Relaxed structures from a DFT study of C on N's site in Al7BN8 (Cm)

They can include metastable forms and reference structures, such as a clean host or a free molecule. Learned potentials proposed many of the starting structures, and made any amorphous part.

A periodic cell (Al105B15CN119, charge +2, atomic moments summing to 0.6 μB), relaxed in r2SCAN:
240
Lattice="9.7746 -9.1373 5.2844 -9.7746 -9.1373 -5.2844 4.8652 -9.1373 -10.5552" pbc="T T T"
Al -4.856 -16.708 -13.192
Al 0.054 -13.687 -13.15
N -1.784 -16.793 -13.029
N -2.595 -19.298 -12.905
N 0.696 -18.279 -12.259
N -4.226 -15.262 -12.279
N 0.821 -15.207 -12.298
N 0.908 -21.475 -12.21
Al -2.379 -15.171 -12.241
B -2.243 -18.021 -12.145
N 2.975 -21.421 -10.663
N 2.97 -15.223 -10.684
N -1.931 -12.179 -10.692
N -1.839 -18.193 -10.629
Al -4.897 -15.23 -10.559
Al -0.034 -12.19 -10.575
N 3.087 -12.204 -10.553
N 3.117 -24.41 -10.516
Al 0.094 -21.333 -10.506
Al 0.049 -18.269 -10.54
N 3.14 -18.274 -10.526
N -1.753 -15.204 -10.523
Al 0.128 -15.221 -10.539
Al 2.496 -19.782 -9.654
N -4.268 -16.744 -9.665
Al 2.463 -13.686 -9.652
N 0.568 -10.693 -9.659
Al 2.435 -10.713 -9.685
N 5.387 -10.682 -9.691
N 5.508 -25.952 -9.634
Al 2.471 -22.952 -9.579
N 5.488 -22.841 -9.634
N 0.618 -19.79 -9.642
N 5.467 -19.841 -9.642
N 0.625 -16.764 -9.628
Al 2.501 -16.771 -9.627
Al -2.381 -16.672 -9.609
N 5.477 -16.727 -9.633
N -4.289 -13.735 -9.639
Al -2.408 -13.723 -9.641
N 0.587 -13.675 -9.636
N 5.471 -13.74 -9.64
Al 4.955 -22.864 -7.852
Al 0.072 -19.812 -7.855
Al 4.94 -19.803 -7.857
Al 9.813 -19.811 -7.869
Al 4.934 -16.79 -7.856
Al 9.81 -16.752 -7.86
Al 0.067 -16.74 -7.852
Al 4.917 -13.763 -7.871
Al -4.824 -13.684 -7.856
Al 0.05 -13.733 -7.86
Al 9.788 -13.744 -7.872
Al 4.794 -10.841 -7.946
Al -4.818 -10.664 -7.857
Al 0.058 -10.664 -7.878
N 3.036 -22.998 -7.772
N 7.908 -22.695 -7.799
N 7.899 -19.916 -7.808
N 3.027 -19.694 -7.814
N 3.025 -16.887 -7.789
N -1.854 -16.607 -7.784
N 7.888 -16.61 -7.782
N -1.864 -13.838 -7.799
N 7.909 -13.71 -7.831
N 3.005 -13.613 -7.807
N -6.744 -10.78 -7.797
N 2.946 -10.806 -7.839
N -1.861 -10.558 -7.818
N 3.039 -7.524 -7.803
C 5.941 -9.4 -7.161
N 0.651 -21.329 -7.001
Al 2.491 -21.328 -6.976
N 5.69 -21.334 -7.014
B 7.323 -21.321 -6.994
N 10.402 -21.316 -7.003
N 0.813 -18.279 -7.018
B 2.438 -18.276 -6.991
N 5.522 -18.293 -6.993
Al 7.358 -18.287 -6.979
N 10.563 -18.28 -7.023
N 5.688 -15.264 -7.002
N -4.077 -15.228 -7.026
B -2.442 -15.218 -7.005
N 0.639 -15.233 -6.983
Al 2.474 -15.248 -6.972
N 10.4 -15.244 -6.992
N 5.453 -12.256 -6.998
B -7.332 -12.162 -7.031
N -4.242 -12.176 -6.982
Al -2.398 -12.191 -6.999
N 0.804 -12.206 -7.02
B 2.407 -12.238 -7
Al 7.266 -12.179 -6.956
Al 2.483 -9.165 -7.002
N -4.08 -9.126 -7.009
B -2.448 -9.072 -7.022
N 0.651 -9.141 -7.025
B 7.279 -15.318 -6.945
N -1.887 -9.064 -5.506
N 2.963 -18.279 -5.402
N 12.713 -18.29 -5.402
N -1.923 -15.221 -5.383
N 7.833 -15.228 -5.41
N 2.941 -12.194 -5.388
N -6.806 -12.144 -5.364
N 2.98 -6.095 -5.402
N 3.127 -21.319 -5.254
Al 5.002 -21.319 -5.252
Al 0.117 -18.276 -5.26
Al 4.861 -18.283 -5.275
N 7.994 -18.272 -5.258
Al 9.865 -18.283 -5.267
Al -0.026 -15.236 -5.272
Al 9.735 -15.245 -5.278
Al -4.903 -12.179 -5.262
N -1.738 -12.186 -5.269
Al 0.134 -12.196 -5.265
Al 4.831 -12.204 -5.277
N 8.004 -12.148 -5.287
Al 0.007 -9.109 -5.315
N 3.145 -9.147 -5.281
Al 0.123 -6.08 -5.27
N 3.111 -15.23 -5.247
Al 4.982 -15.236 -5.244
Al 5.001 -9.165 -5.222
N -6.638 -9.147 -5.219
Al -4.758 -9.143 -5.237
Al -2.314 -10.604 -4.553
N 0.603 -19.823 -4.363
Al 2.485 -19.829 -4.365
N 5.483 -19.773 -4.352
Al 7.366 -19.768 -4.365
Al -2.408 -16.787 -4.374
N 5.469 -16.782 -4.352
Al 7.345 -16.789 -4.371
Al 12.229 -16.758 -4.36
N 0.602 -16.73 -4.357
Al 2.481 -16.728 -4.36
N 10.358 -16.737 -4.361
N -4.264 -13.677 -4.352
Al -2.396 -13.664 -4.362
N 5.476 -13.681 -4.358
Al 7.353 -13.661 -4.375
N -4.223 -10.696 -4.367
N 5.513 -10.703 -4.379
Al 7.397 -10.658 -4.364
Al -7.403 -10.599 -4.405
N 0.588 -10.621 -4.391
Al 2.466 -10.63 -4.376
N -4.259 -7.589 -4.361
Al -2.378 -7.552 -4.398
N 0.615 -7.631 -4.375
Al 2.494 -7.645 -4.38
N 0.613 -4.541 -4.37
Al 2.491 -4.53 -4.364
Al 2.466 -13.75 -4.35
N 10.361 -13.752 -4.347
N 0.582 -13.739 -4.34
Al -7.244 -7.638 -4.341
N -1.886 -10.432 -2.731
Al 0.071 -16.772 -2.584
Al 9.822 -16.767 -2.586
Al 4.942 -16.737 -2.57
Al 0.09 -13.704 -2.557
Al 4.935 -13.711 -2.577
Al 9.825 -13.701 -2.567
Al -3.836 -10.718 -2.562
Al 0.009 -10.613 -2.618
Al 4.95 -10.646 -2.584
Al -4.745 -7.616 -2.579
Al 0.097 -7.568 -2.596
Al 4.952 -7.623 -2.584
Al 0.072 -4.572 -2.598
N -1.85 -16.907 -2.531
N 7.904 -16.861 -2.546
N 3.027 -16.625 -2.507
N 3.013 -13.825 -2.511
N 7.913 -13.57 -2.541
N 7.926 -10.771 -2.532
N 3.031 -10.522 -2.542
N 3.035 -7.73 -2.536
N -1.823 -7.361 -2.55
N -1.844 -4.658 -2.541
N 3.036 -4.421 -2.515
N -1.845 -13.638 -2.448
N 0.813 -9.118 -1.753
N 0.82 -3.043 -1.757
N 0.658 -18.277 -1.713
Al 2.5 -18.271 -1.689
Al -2.4 -15.326 -1.684
N 0.822 -15.24 -1.723
B 2.45 -15.242 -1.708
N 5.532 -15.22 -1.72
Al 7.37 -15.213 -1.72
N 10.593 -15.24 -1.738
B 12.218 -15.228 -1.688
Al 2.472 -12.159 -1.719
N 5.701 -12.176 -1.749
B 7.331 -12.176 -1.726
N 0.612 -12.141 -1.745
B 2.446 -9.123 -1.732
N 5.539 -9.135 -1.727
Al 7.381 -9.129 -1.702
Al -2.3 -8.931 -1.691
N 0.672 -6.07 -1.719
Al 2.509 -6.073 -1.702
B -2.409 -6.038 -1.749
Al -2.402 -3.037 -1.722
B -2.473 -12.638 -1.475
N 2.986 -15.236 -0.105
N 7.859 -12.172 -0.137
N 2.966 -9.127 -0.127
Al 0.136 -15.249 0.026
Al 4.888 -15.228 -0.001
N 8.024 -15.202 -0.001
Al 0.021 -12.207 -0.004
N 3.117 -12.179 0.006
Al 5.001 -12.179 0.008
Al 9.761 -12.18 0
Al 0.155 -9.141 0.018
Al 4.869 -9.135 -0.01
N 8.014 -9.132 0.02
Al -0.002 -6.096 -0.009
N 3.135 -6.073 0.03
Al 5.014 -6.084 0.02
Al 0.087 -3.092 -0.028
Al 2.506 -13.671 0.91
N 5.494 -13.725 0.911
Al 7.377 -13.72 0.899
Al 2.491 -10.689 0.906
N 5.487 -10.633 0.908
Al 7.37 -10.623 0.901
Al 2.491 -7.566 0.911
N 5.482 -7.639 0.919
Al 2.487 -4.574 0.908
Al 9.837 -10.645 2.695
N 7.917 -10.531 2.751
B 7.328 -9.163 3.541
Al 9.735 -9.154 5.263

A periodic cell (Al42B6CN47, charge -1), relaxed in r2SCAN:
96
Lattice="9.7657 0 0.0055 4.8829 -9.1373 0.0027 -0.0177 0 -10.5579" pbc="T T T"
Al 4.883 -9.135 -10.533
N 8.005 -9.134 -10.526
Al 9.884 -9.135 -10.529
Al 5.003 -6.075 -10.538
N 12.891 -6.078 -10.536
N 8.008 -3.051 -10.54
Al 9.886 -3.057 -10.537
N 5.486 -7.611 -9.654
N 10.369 -1.521 -9.652
Al 7.365 -7.641 -9.629
N 10.385 -7.588 -9.646
Al 12.262 -7.573 -9.642
Al 2.487 -4.594 -9.643
N 10.372 -4.602 -9.636
N 5.489 -4.529 -9.638
Al 7.37 -4.536 -9.641
Al 7.379 -1.557 -9.646
Al 2.482 -1.491 -9.631
N 5.501 -1.544 -9.647
Al 4.944 -7.598 -7.85
Al 9.864 -7.624 -7.859
Al 4.949 -4.566 -7.858
Al 9.832 -4.566 -7.856
Al 4.978 -1.507 -7.86
N 7.968 -7.705 -7.816
N 12.781 -7.456 -7.802
N 3.034 -4.688 -7.804
N 7.916 -4.441 -7.801
N 7.897 -1.673 -7.805
Al 9.826 -1.533 -7.848
N 3.083 -1.424 -7.818
C 5.703 -9.134 -7.013
N 10.455 -9.134 -6.992
Al 12.307 -9.134 -6.977
N 5.542 -6.06 -7
Al 7.38 -6.098 -6.989
N 10.589 -6.088 -7.009
B 12.215 -6.09 -7.007
N 10.424 -3.07 -6.998
Al 2.498 -3.033 -6.99
N 5.706 -3.042 -7.011
B 7.332 -3.04 -7.011
B 2.433 -0.002 -6.995
N 7.905 -9.136 -5.372
N 12.751 -6.087 -5.393
N 7.868 -3.043 -5.396
Al 9.788 -9.136 -5.276
Al 4.888 -6.105 -5.284
N 8.012 -6.093 -5.255
Al 9.891 -6.09 -5.257
N 3.129 -3.04 -5.256
Al 5.008 -3.044 -5.26
Al 9.77 -3.031 -5.282
Al 0.111 -0.004 -5.255
N 12.871 -9.13 -5.227
Al 7.372 -7.592 -4.37
Al 12.263 -7.636 -4.354
N 5.497 -4.592 -4.363
Al 7.379 -4.599 -4.374
Al 2.496 -4.533 -4.376
N 10.379 -4.541 -4.36
Al 2.492 -1.541 -4.37
N 5.504 -1.504 -4.352
Al 7.382 -1.492 -4.358
N 5.492 -7.585 -4.325
N 10.385 -7.63 -4.349
N 10.376 -1.554 -4.321
Al 4.962 -7.623 -2.561
Al 9.841 -7.6 -2.578
Al 4.963 -4.555 -2.588
Al 9.845 -4.578 -2.584
Al 4.96 -1.532 -2.581
Al 9.846 -1.511 -2.558
N 12.809 -7.737 -2.503
N 7.926 -7.485 -2.515
N 7.928 -4.691 -2.525
N 3.045 -4.441 -2.527
N 3.044 -1.648 -2.517
N 7.928 -1.394 -2.507
N 5.549 -9.135 -1.7
Al 7.388 -9.135 -1.695
N 10.592 -9.134 -1.731
B 12.228 -9.134 -1.707
N 5.714 -6.078 -1.734
B 7.343 -6.089 -1.716
N 10.43 -6.088 -1.715
Al 12.27 -6.085 -1.699
N 10.597 -3.054 -1.731
B 2.461 -3.043 -1.718
N 5.548 -3.044 -1.718
Al 7.388 -3.046 -1.704
N 12.762 -9.134 -0.113
N 7.872 -6.088 -0.124
N 2.99 -3.044 -0.127
Al 9.769 -6.095 0.002
Al 4.887 -3.037 -0.001

A periodic cell (Al42B6CN47, charge +3), relaxed in r2SCAN:
96
Lattice="9.7657 0 0.0055 4.8829 -9.1373 0.0027 -0.0177 0 -10.5579" pbc="T T T"
N 7.995 -3.072 -10.55
Al 5.012 -6.099 -10.526
N 12.905 -6.086 -10.534
Al 4.853 -3.066 -10.547
N 3.107 -0.022 -10.485
Al 4.987 -0.023 -10.518
Al 7.385 -1.485 -9.874
Al 2.349 -1.525 -9.817
Al 12.241 -7.576 -9.689
Al 2.464 -4.61 -9.662
N 10.287 -1.562 -9.723
N 5.504 -7.69 -9.592
Al 7.394 -7.652 -9.598
N 10.369 -7.613 -9.627
N 5.478 -4.556 -9.608
N 10.344 -4.622 -9.636
Al 7.346 -4.541 -9.635
N 5.494 -1.579 -9.647
Al 9.562 -1.72 -8.026
N 7.782 -1.316 -8.047
Al 4.879 -7.496 -7.897
Al 4.909 -4.596 -7.858
Al 9.817 -4.641 -7.865
Al 5.869 -1.596 -7.86
Al 9.909 -7.633 -7.846
N 12.787 -7.373 -7.802
N 3.01 -4.63 -7.811
N 8.007 -7.67 -7.718
N 7.897 -4.483 -7.731
N 2.213 -0.891 -7.5
C 1.005 -0.36 -7.21
Al 12.306 -8.969 -6.983
N 5.542 -6.106 -6.972
N 10.607 -6.101 -6.991
B 12.212 -6.053 -6.971
N 10.299 -3.092 -7.036
N 5.562 -0.025 -6.97
Al 7.38 -6.109 -6.91
N 5.782 -3.19 -6.928
Al 2.347 -3.108 -6.949
B 7.66 -8.835 -6.79
B 7.256 -3.5 -6.734
N 12.759 -6.058 -5.403
N 7.858 -3.112 -5.381
N 12.932 -9.119 -5.277
N 7.95 -9.03 -5.313
Al 9.755 -3.067 -5.279
N 3.12 -2.987 -5.31
Al 5.004 -9.1 -5.177
Al 9.842 -9.123 -5.232
Al 4.88 -6.072 -5.248
N 8.025 -6.074 -5.206
Al 9.906 -6.086 -5.234
Al 4.987 -3.041 -5.22
Al 12.278 -7.609 -4.356
Al 2.501 -4.513 -4.365
N 10.395 -4.532 -4.362
Al 2.522 -1.512 -4.361
N 5.51 -1.504 -4.352
Al 7.38 -1.494 -4.378
N 10.404 -1.536 -4.415
N 5.526 -7.568 -4.348
N 10.414 -7.621 -4.337
Al 7.408 -7.528 -4.271
N 5.484 -4.585 -4.327
Al 7.363 -4.634 -4.276
Al 4.959 -7.617 -2.563
Al 9.866 -7.602 -2.555
Al 9.85 -4.596 -2.586
Al 4.972 -1.534 -2.564
Al 9.848 -1.511 -2.595
N 7.938 -1.416 -2.557
N 12.815 -7.723 -2.544
N 7.946 -7.476 -2.46
N 7.934 -4.72 -2.483
Al 4.953 -4.557 -2.547
N 3.042 -4.42 -2.531
N 3.046 -1.643 -2.527
B 12.231 -9.091 -1.752
B 2.45 -3.057 -1.773
N 10.601 -3.051 -1.782
Al 7.4 -9.129 -1.696
N 5.717 -6.099 -1.714
B 7.348 -6.105 -1.679
N 10.442 -6.088 -1.701
Al 12.278 -6.079 -1.706
Al 7.382 -3.066 -1.723
N 5.545 -3.046 -1.699
N 0.681 -0.001 -1.738
N 5.709 0.001 -1.729
N 12.761 -9.08 -0.225
N 7.858 -6.109 -0.07
N 2.972 -3.065 -0.119
Al 9.875 -3.118 -0.052
Al 9.758 -6.118 0
Al 9.758 -0.006 -0.037

A periodic cell (Al42B6CN47, charge +3), relaxed in HSE06:
96
Lattice="9.7657 0 0.0055 4.8829 -9.1373 0.0027 -0.0177 0 -10.5579" pbc="T T T"
N 12.892 -6.091 -10.534
N 8.009 -3.039 -10.537
Al 7.365 -7.614 -9.752
Al 2.483 -1.517 -9.754
N 10.349 -7.584 -9.674
Al 12.198 -7.591 -9.726
N 5.466 -1.547 -9.677
Al 7.316 -1.539 -9.729
N 5.478 -7.641 -9.632
Al 2.47 -4.614 -9.643
N 10.351 -4.588 -9.61
N 5.469 -4.542 -9.613
Al 7.353 -4.515 -9.64
N 10.362 -1.489 -9.63
Al 4.714 -7.285 -8.047
Al 9.597 -1.845 -8.045
N 7.975 -7.745 -7.937
Al 9.921 -7.604 -7.894
Al 5.039 -1.527 -7.897
N 3.092 -1.387 -7.939
N 12.695 -7.488 -7.832
N 3.014 -4.69 -7.78
Al 9.823 -4.589 -7.84
Al 4.939 -4.541 -7.843
N 7.897 -4.441 -7.776
N 7.814 -1.64 -7.836
B 7.674 -9.135 -7.472
N 10.378 -9.134 -6.974
Al 12.238 -9.133 -6.981
N 5.528 -6.111 -6.991
Al 7.373 -6.114 -6.988
N 10.566 -6.08 -6.991
B 12.168 -6.032 -6.956
N 5.684 -3.051 -6.995
B 7.286 -3.102 -6.957
Al 2.492 -3.017 -6.991
N 10.411 -3.019 -6.989
C 6.94 -9.135 -6.134
N 12.721 -6.085 -5.423
N 7.838 -3.048 -5.425
N 12.938 -9.134 -5.285
Al 4.847 -6.079 -5.265
N 7.984 -6.123 -5.257
Al 9.731 -3.051 -5.263
N 3.102 -3.007 -5.259
Al 9.796 -9.133 -5.227
Al 9.87 -6.098 -5.234
Al 4.987 -3.033 -5.237
Al 5.029 -9.133 -5.104
N 7.805 -9.134 -5.096
Al 12.258 -7.639 -4.364
N 5.476 -4.587 -4.37
Al 7.357 -4.591 -4.373
Al 2.476 -4.54 -4.376
N 10.36 -4.543 -4.367
Al 7.375 -1.492 -4.367
N 10.372 -7.636 -4.344
N 5.458 -7.545 -4.301
N 10.341 -1.584 -4.299
N 5.489 -1.494 -4.348
Al 7.31 -7.45 -4.179
Al 2.427 -1.681 -4.181
Al 9.851 -7.591 -2.554
Al 4.947 -4.552 -2.586
Al 9.83 -4.578 -2.584
Al 4.968 -1.539 -2.558
N 12.776 -7.743 -2.52
Al 4.91 -7.611 -2.529
N 7.911 -4.697 -2.532
N 3.029 -4.433 -2.535
Al 9.793 -1.519 -2.526
N 7.893 -1.386 -2.521
N 7.929 -7.447 -2.442
N 3.046 -1.683 -2.445
N 5.534 -9.133 -1.711
Al 7.373 -9.133 -1.715
N 10.585 -9.134 -1.741
B 12.201 -9.134 -1.74
N 5.708 -6.079 -1.737
B 7.342 -6.059 -1.702
N 10.426 -6.072 -1.709
Al 12.258 -6.075 -1.709
B 2.459 -3.071 -1.704
N 5.543 -3.057 -1.712
Al 7.375 -3.055 -1.712
N 10.591 -3.05 -1.734
N 12.737 -9.134 -0.148
N 7.848 -6.048 -0.131
N 2.966 -3.083 -0.135
N 8 -9.134 -0.001
Al 9.873 -9.134 -0.005
Al 14.62 -9.134 -0.004
Al 5.016 -6.056 -0.014
Al 9.749 -6.07 -0.01
Al 4.866 -3.061 -0.013
Al 9.898 -3.074 -0.011

A periodic cell (Al42B6CN47, charge +2, net moment 1 μB), relaxed in HSE06:
96
Lattice="9.7657 0 0.0055 4.8829 -9.1373 0.0027 -0.0177 0 -10.5579" pbc="T T T"
N 8.001 -3.069 -10.552
Al 5.013 -6.084 -10.544
N 12.902 -6.064 -10.534
Al 4.847 -3.045 -10.538
N 3.118 -0.012 -10.494
Al 4.998 -0.018 -10.516
Al 7.419 -1.472 -9.873
Al 12.248 -7.559 -9.68
Al 2.352 -1.462 -9.686
N 10.268 -1.527 -9.715
N 5.507 -7.657 -9.645
Al 7.396 -7.642 -9.615
N 10.377 -7.602 -9.63
Al 2.467 -4.583 -9.649
N 10.344 -4.609 -9.625
N 5.476 -4.546 -9.612
Al 7.348 -4.533 -9.633
N 5.522 -1.569 -9.643
Al 9.614 -1.644 -7.983
N 7.81 -1.286 -8.046
Al 4.927 -7.555 -7.925
Al 4.904 -4.609 -7.858
Al 5.895 -1.597 -7.854
Al 9.896 -7.645 -7.848
N 12.814 -7.353 -7.808
N 3.004 -4.595 -7.795
Al 9.83 -4.623 -7.85
N 7.998 -7.692 -7.742
N 7.9 -4.49 -7.722
N 2.292 -1.03 -7.619
C 1.074 -0.269 -7.176
Al 12.319 -8.941 -6.979
N 5.543 -6.129 -6.99
N 10.613 -6.104 -6.994
B 12.219 -6.042 -6.974
N 10.291 -3.073 -7.022
Al 2.353 -3.004 -6.956
N 5.583 -0.024 -6.972
B 7.531 -8.907 -6.852
Al 7.382 -6.138 -6.922
N 5.793 -3.202 -6.927
B 7.259 -3.521 -6.731
N 12.755 -6.068 -5.408
N 7.853 -3.136 -5.382
N 7.935 -9.072 -5.339
N 12.948 -9.135 -5.276
Al 4.88 -6.102 -5.268
Al 9.754 -3.084 -5.271
N 3.118 -3.005 -5.296
Al 4.936 -0.003 -5.254
N 8.027 -6.093 -5.213
Al 9.912 -6.103 -5.237
Al 4.984 -3.056 -5.22
Al 0.158 -0.028 -5.221
N 5.527 -7.606 -4.378
Al 12.284 -7.629 -4.362
N 10.396 -4.552 -4.356
Al 2.505 -4.517 -4.366
N 10.398 -1.575 -4.378
Al 2.52 -1.53 -4.353
N 5.512 -1.516 -4.355
Al 7.383 -1.501 -4.381
Al 7.412 -7.564 -4.298
N 10.414 -7.641 -4.343
Al 7.36 -4.657 -4.278
N 5.48 -4.608 -4.335
Al 4.973 -7.623 -2.588
Al 9.865 -7.603 -2.562
Al 4.952 -4.557 -2.553
Al 9.857 -4.594 -2.579
Al 4.977 -1.535 -2.565
Al 9.849 -1.52 -2.585
N 7.934 -1.41 -2.551
N 12.82 -7.722 -2.544
N 7.943 -7.475 -2.471
N 7.935 -4.722 -2.484
N 3.041 -4.41 -2.517
N 3.051 -1.647 -2.515
B 12.232 -9.084 -1.754
N 10.607 -3.053 -1.76
Al 7.406 -9.134 -1.687
N 10.599 -9.135 -1.728
N 5.724 -6.098 -1.732
B 7.353 -6.102 -1.691
N 10.444 -6.091 -1.702
Al 12.28 -6.073 -1.704
Al 7.381 -3.064 -1.72
B 2.452 -3.035 -1.744
N 5.543 -3.048 -1.696
N 0.687 -0.002 -1.75
N 12.764 -9.061 -0.239
Al 4.88 -9.122 -0.055
N 7.864 -6.095 -0.087
N 2.96 -3.018 -0.087
Al 9.764 -6.106 0.003
Al 9.888 -3.095 -0.029

A periodic cell (Al42B6CN47, charge +1), relaxed in HSE06:
96
Lattice="9.7657 0 0.0055 4.8829 -9.1373 0.0027 -0.0177 0 -10.5579" pbc="T T T"
Al 5.004 -6.069 -10.553
Al 9.747 -6.102 -10.55
N 7.997 -3.07 -10.551
N 12.891 -6.048 -10.533
Al 4.84 -3.03 -10.531
N 3.12 -0.002 -10.502
Al 4.999 -0.012 -10.512
Al 7.443 -1.467 -9.857
N 5.505 -7.624 -9.689
Al 12.258 -7.547 -9.664
N 10.252 -1.511 -9.715
Al 7.386 -7.635 -9.624
N 10.381 -7.597 -9.629
Al 2.463 -4.567 -9.639
N 10.34 -4.605 -9.619
N 5.471 -4.535 -9.615
Al 7.343 -4.53 -9.629
N 5.537 -1.56 -9.642
Al 2.342 -1.426 -9.641
N 7.82 -1.293 -8.033
Al 4.987 -7.626 -7.931
Al 4.895 -4.619 -7.858
Al 9.662 -1.578 -7.938
N 7.991 -7.698 -7.757
Al 9.885 -7.65 -7.848
N 12.827 -7.348 -7.809
N 2.996 -4.582 -7.788
Al 9.827 -4.615 -7.841
Al 5.906 -1.593 -7.849
N 7.895 -4.494 -7.722
N 2.304 -1.076 -7.653
C 0.965 -0.156 -7.114
Al 12.337 -8.937 -6.974
N 5.537 -6.131 -7.004
N 10.608 -6.107 -6.996
B 12.222 -6.048 -6.982
N 10.281 -3.074 -7.01
Al 2.345 -2.96 -6.951
N 5.59 -0.02 -6.971
B 7.454 -8.933 -6.875
Al 7.373 -6.15 -6.93
N 5.788 -3.202 -6.929
B 7.256 -3.522 -6.732
N 12.751 -6.077 -5.405
N 7.846 -3.145 -5.377
N 7.925 -9.091 -5.343
Al 4.878 -6.125 -5.283
Al 9.751 -3.089 -5.263
N 3.112 -3.014 -5.284
Al 0.182 -0.079 -5.263
Al 4.923 -0.012 -5.262
N 8.058 -0.007 -5.265
N 8.02 -6.105 -5.217
Al 9.906 -6.112 -5.24
Al 4.976 -3.063 -5.222
N 5.514 -7.626 -4.381
Al 12.284 -7.642 -4.363
N 10.389 -4.566 -4.351
Al 2.5 -4.526 -4.368
N 5.506 -1.523 -4.354
Al 7.38 -1.502 -4.378
N 10.408 -7.65 -4.344
Al 7.395 -7.583 -4.311
Al 7.352 -4.667 -4.284
N 5.471 -4.62 -4.341
N 10.386 -1.605 -4.338
Al 2.503 -1.538 -4.348
Al 4.97 -7.627 -2.598
Al 9.855 -7.603 -2.566
Al 4.944 -4.556 -2.559
Al 9.853 -4.592 -2.574
Al 4.97 -1.534 -2.566
Al 9.84 -1.525 -2.571
N 12.814 -7.719 -2.539
N 7.935 -7.475 -2.478
N 7.929 -4.718 -2.488
N 3.035 -4.411 -2.513
N 3.047 -1.648 -2.509
N 7.923 -1.41 -2.54
N 0.682 -0.002 -1.751
Al 7.4 -9.134 -1.685
N 10.592 -9.133 -1.728
B 12.226 -9.082 -1.747
N 5.718 -6.091 -1.743
B 7.347 -6.098 -1.696
N 10.437 -6.093 -1.701
Al 12.273 -6.072 -1.701
Al 7.373 -3.063 -1.715
N 10.602 -3.057 -1.743
B 2.446 -3.027 -1.731
N 5.534 -3.049 -1.695
N 12.761 -9.053 -0.235
Al 4.881 -9.105 -0.055
N 7.866 -6.085 -0.094
N 2.954 -2.998 -0.072
Al 9.886 -3.083 -0.011

A periodic cell (Al42B6CN47, net moment 1 μB), relaxed in HSE06:
96
Lattice="9.7657 0 0.0055 4.8829 -9.1373 0.0027 -0.0177 0 -10.5579" pbc="T T T"
Al 5.016 -6.093 -10.523
N 12.905 -6.093 -10.53
N 8.02 -3.051 -10.538
Al 9.899 -3.056 -10.543
Al -0.006 -0.005 -10.543
N 3.13 -0.001 -10.531
Al 5.01 -0.002 -10.535
Al 7.372 -1.563 -9.655
N 5.489 -7.646 -9.595
Al 7.379 -7.649 -9.631
N 10.38 -7.59 -9.639
Al 12.255 -7.581 -9.648
Al 2.492 -4.605 -9.646
N 10.375 -4.602 -9.636
N 5.493 -4.539 -9.632
Al 7.376 -4.536 -9.642
N 5.498 -1.551 -9.645
Al 2.498 -1.498 -9.643
N 10.377 -1.513 -9.64
Al 9.862 -7.625 -7.856
Al 4.956 -4.559 -7.854
Al 9.839 -4.576 -7.857
Al 9.803 -1.607 -7.871
Al 4.985 -1.514 -7.862
N 7.956 -7.731 -7.804
Al 4.898 -7.526 -7.824
N 12.773 -7.467 -7.789
N 3.038 -4.699 -7.8
N 7.922 -4.441 -7.797
N 7.895 -1.675 -7.801
N 3.089 -1.419 -7.813
C 0.894 -0.025 -7.06
N 5.546 -6.05 -6.977
Al 7.388 -6.093 -6.98
N 10.595 -6.093 -7.005
B 12.211 -6.084 -6.99
N 10.432 -3.08 -6.989
Al 2.506 -3.044 -6.987
N 5.715 -3.042 -7.007
B 7.332 -3.047 -7
B 2.523 -0.01 -7.027
N 5.554 0.001 -6.992
Al 7.389 -0.006 -6.983
N 7.884 -9.136 -5.389
N 12.746 -6.085 -5.395
N 7.866 -3.042 -5.4
Al 9.778 -9.133 -5.273
Al 4.881 -6.072 -5.264
N 8.02 -6.088 -5.253
Al 9.897 -6.085 -5.252
N 3.138 -3.041 -5.257
Al 5.017 -3.039 -5.253
Al 9.766 -3.04 -5.278
Al 4.96 -9.093 -5.215
N 12.876 -9.128 -5.243
Al 7.387 -7.58 -4.363
Al 12.254 -7.633 -4.353
Al 7.382 -4.598 -4.364
Al 2.495 -4.527 -4.366
N 10.379 -4.536 -4.351
Al 2.501 -1.547 -4.373
N 5.5 -1.494 -4.351
Al 7.377 -1.492 -4.359
N 10.378 -1.523 -4.37
N 5.5 -7.567 -4.336
N 10.379 -7.63 -4.348
N 5.5 -4.582 -4.346
Al 4.962 -7.618 -2.559
Al 9.844 -7.601 -2.571
Al 4.964 -4.554 -2.57
Al 9.845 -4.58 -2.576
Al 4.962 -1.533 -2.575
Al 9.849 -1.505 -2.574
N 12.809 -7.744 -2.507
N 7.926 -7.483 -2.51
N 7.927 -4.701 -2.514
N 3.045 -4.437 -2.518
N 3.041 -1.652 -2.519
N 7.93 -1.39 -2.514
N 5.55 -9.133 -1.704
N 10.602 -9.135 -1.732
B 12.23 -9.135 -1.715
N 5.72 -6.088 -1.723
B 7.347 -6.093 -1.713
N 10.435 -6.089 -1.711
Al 12.275 -6.088 -1.694
B 2.464 -3.045 -1.725
N 5.554 -3.043 -1.713
Al 7.394 -3.046 -1.701
N 10.603 -3.044 -1.742
Al 2.508 0 -1.697
N 7.87 -6.095 -0.121
N 2.99 -3.051 -0.13
N 7.878 -0.002 -0.119
Al 9.771 -6.096 0.003
Al 4.889 -3.046 -0.001
